Relaxed crystal structures

MgSi2O5 (Cmme), relaxed in r2SCAN:
{"group": "Cmme", "cell": {"a": 5.39, "b": 14.137, "c": 6.151}, "sites": [["Mg", "4a", 0.25, 0, 0], ["Si", "8m", 0, 0.1405, 0.3597], ["O", "4g", 0, 0.25, 0.2825], ["O", "8k", 0.25, 0.1204, 0.5], ["O", "8m", 0, 0.071, 0.1535]]}

MgSi2O5 (P2/c), relaxed in r2SCAN:
{"group": "P2/c", "cell": {"a": 8.26, "b": 5.626, "c": 4.864, "beta": 122.58}, "sites": [["Mg", "2e", 0, 0.1333, 0.25], ["Si", "4g", 0.27, 0.35, 0.0293], ["O", "4g", 0.1597, 0.1341, 0.0607], ["O", "4g", 0.2085, 0.595, 0.149], ["O", "2f", 0.5, 0.3259, 0.25]]}

MgSi2O5 (C2/c), relaxed in r2SCAN:
{"group": "C2/c", "cell": {"a": 14.591, "b": 4.633, "c": 5.342, "beta": 97.58}, "sites": [["Mg", "4c", 0.25, 0.25, 0], ["Si", "8f", 0.3963, 0.2039, 0.7287], ["O", "8f", 0.3135, 0.4254, 0.7156], ["O", "8f", 0.3836, 0.027, -0.0062], ["O", "4e", 0, 0.166, 0.25]]}

Mg3Si4O11 (Pmma), relaxed in r2SCAN:
{"group": "Pmma", "cell": {"a": 31.334, "b": 2.862, "c": 4.732}, "sites": [["Mg", "2a", 0, 0, 0], ["Mg", "4i", 0.143, 0, 0.2088], ["Si", "4j", 0.0602, 0.5, 0.481], ["Si", "4j", 0.1997, 0.5, 0.7113], ["O", "4j", 0.0275, 0.5, 0.2235], ["O", "4j", 0.1093, 0.5, 0.3765], ["O", "4j", 0.1706, 0.5, 0.9831], ["O", "4i", 0.0536, 0, 0.6671], ["O", "4i", 0.1912, 0, 0.5313], ["O", "2f", 0.25, 0.5, 0.7839]]}

MgSi2O5 (Ima2), relaxed in r2SCAN:
{"group": "Ima2", "cell": {"a": 28.297, "b": 5.585, "c": 4.882}, "sites": [["Mg", "8c", 0.1275, 0.8766, 0.25], ["Si", "8c", 0.0539, 0.0878, 0.8125], ["Si", "8c", 0.1934, 0.1014, 0.7175], ["O", "8c", 0.0893, 0.8899, 0.9204], ["O", "8c", 0.0635, 0.3376, 0.9894], ["O", "4a", 0, 0, 0.8463], ["O", "8c", 0.1665, 0.8854, 0.5814], ["O", "8c", 0.1783, 0.3466, 0.5407], ["O", "4b", 0.25, 0.0769, 0.7061]]}

MgSi2O5 (Ima2), relaxed in HSEsol:
{"group": "Ima2", "cell": {"a": 28.162, "b": 5.568, "c": 4.862}, "sites": [["Mg", "8c", 0.1277, 0.8755, 0.25], ["Si", "8c", 0.0539, 0.088, 0.8136], ["Si", "8c", 0.1934, 0.1018, 0.7178], ["O", "8c", 0.0894, 0.8901, 0.9209], ["O", "8c", 0.0635, 0.3368, 0.9912], ["O", "4a", 0, 0, 0.8472], ["O", "8c", 0.1665, 0.8858, 0.5812], ["O", "8c", 0.1782, 0.3464, 0.5409], ["O", "4b", 0.25, 0.078, 0.7065]]}

Mg3Si8O19 (C2/c), relaxed in r2SCAN:
{"group": "C2/c", "cell": {"a": 53.11, "b": 5.599, "c": 4.889, "beta": 97.26}, "sites": [["Mg", "4e", 0, 0.1331, 0.25], ["Mg", "8f", 0.1815, 0.1253, 0.4998], ["Si", "8f", 0.0359, 0.3495, 0.8341], ["Si", "8f", 0.0909, 0.1622, 0.8611], ["Si", "8f", 0.1459, 0.3512, 0.9861], ["Si", "8f", 0.2211, 0.3381, 0.9892], ["O", "8f", 0.021, 0.1337, 0.9446], ["O", "8f", 0.028, 0.5948, -0.0001], ["O", "8f", 0.0664, 0.3237, 0.8907], ["O", "8f", 0.091, 0.9223, 0.0455], ["O", "8f", 0.1154, 0.3247, 0.9584], ["O", "8f", 0.1538, 0.5957, 0.1735], ["O", "8f", 0.1606, 0.136, 0.1403], ["O", "8f", 0.202, 0.1401, 0.8566], ["O", "8f", 0.2159, 0.5865, 0.8042], ["O", "4c", 0.25, 0.25, 0]]}
